Relaxed structures from a DFT study of the aqueous half-reaction [VOCl(OH)(H2O)2] + H2O + H⁺ + e⁻ ⇌ [VCl(OH)2(H2O)3]

They can include metastable forms and fragments. Learned potentials proposed many of the starting structures.

A dissolved species (1 Cl, 8 H, 5 O and 1 V atoms, triplet), relaxed in B3LYP-D4 in a continuum of water:
15
pbc="F F F"
V 0.318 0.094 -0.398
Cl -0.757 1.416 -2.117
O 0.699 -1.341 -1.537
O -0.409 1.397 1.228
O 1.118 -1.105 1.203
O 1.883 1.123 -0.372
O -1.641 -0.708 0.099
H 1.897 1.829 -1.037
H -1.371 1.52 1.271
H 0.411 -1.208 -2.453
H 1.101 -2.065 1.058
H -2.29 -0.643 -0.622
H -1.654 -1.636 0.384
H 0.724 -0.964 2.08
H -0.03 2.291 1.212

A dissolved species (1 Cl, 6 H, 4 O and 1 V atoms, triplet), relaxed in B3LYP-D4 in a continuum of water:
12
pbc="F F F"
V 0.187 0.185 -0.091
Cl 0.432 2.455 -0.522
O 0.507 -1.125 -1.363
O -0.331 -0.362 1.601
O 2.244 0.019 0.445
O -1.843 0.313 -0.749
H -0.249 -1.391 -1.91
H -1.288 -0.44 1.748
H 2.542 -0.888 0.627
H 2.544 0.547 1.204
H -2.33 1.116 -0.499
H -2.415 -0.429 -0.49

A dissolved species (1 Cl, 6 H, 4 O and 1 V atoms, triplet), relaxed in B3LYP-D4 in a continuum of water:
12
pbc="F F F"
V 0.165 0.104 0.092
Cl 1.918 0.231 1.613
O -0.237 1.518 -1.035
O -0.893 -1.413 -0.017
O -1.179 0.852 1.576
O 1.496 -0.577 -1.426
H -0.814 0.964 2.469
H 1.974 -1.406 -1.26
H -0.908 2.133 -0.699
H -0.628 -2.056 -0.694
H 1.097 -0.678 -2.307
H -1.99 0.329 1.688

A dissolved species (1 Cl, 8 H, 5 O and 1 V atoms, triplet), relaxed in B3LYP-D4 in a continuum of water:
15
pbc="F F F"
V 0.047 0.104 -0.367
Cl 1.481 -1.784 -1.048
O -1.755 -0.827 -1.023
O 1.848 1.038 0.3
O -0.136 -1.255 1.38
O -0.843 1.324 0.762
O 0.083 0.992 -2.012
H -2.354 -0.259 -1.536
H -2.302 -1.224 -0.325
H 1.778 1.53 1.135
H 2.612 0.445 0.4
H 0.558 -1.934 1.404
H -0.112 -0.809 2.242
H -1.79 1.152 0.877
H 0.885 1.507 -2.19

A dissolved species with 12 outer waters (1 Cl, 32 H, 17 O and 1 V atoms, triplet), relaxed in B3LYP-D4 in a continuum of water:
51
pbc="F F F"
V -0.08 0.569 -0.911
Cl -1.046 1.633 -2.939
O 0.599 -0.91 -1.867
O -1.092 1.996 0.242
O 0.722 -0.311 0.836
O 1.469 1.701 -0.951
O -1.876 -0.568 -0.518
H 1.483 2.346 -1.675
H -2.082 2.042 0.254
H 0.274 -1.06 -2.775
H 0.931 -1.264 0.685
H -2.65 -0.363 -1.096
H -1.743 -1.557 -0.523
H 0.218 -0.261 1.687
H -0.774 2.215 1.162
O 1.275 -2.79 -0.184
H 1.087 -2.18 -0.957
H 2.257 -2.829 -0.131
O -0.504 -1.043 -4.565
H -1.305 -1.59 -4.568
H -0.81 -0.163 -4.261
O -3.847 0.539 -2.031
H -3.17 0.971 -2.593
H -4.486 0.134 -2.638
O 2.292 2.774 1.435
H 2.924 2.089 1.745
H 1.989 2.431 0.556
O -0.121 2.573 2.673
H -0.207 1.667 3.035
H 0.809 2.638 2.332
O 3.743 0.284 -0.736
H 2.903 0.808 -0.879
H 4.414 0.695 -1.3
O 4.076 0.654 1.982
H 4.023 0.458 1.016
H 3.583 -0.064 2.407
O 4.023 -2.423 -0.21
H 4.455 -2.448 0.657
H 3.931 -1.463 -0.417
O -3.081 -0.235 1.958
H -3.683 -0.974 2.137
H -2.662 -0.439 1.088
O -3.821 2.013 0.373
H -3.809 1.297 1.041
H -4.013 1.547 -0.468
O -1.467 -3.217 -0.341
H -0.506 -3.284 -0.157
H -1.903 -3.56 0.454
O -0.654 -0.107 3.172
H -1.595 -0.222 2.885
H -0.497 -0.75 3.879
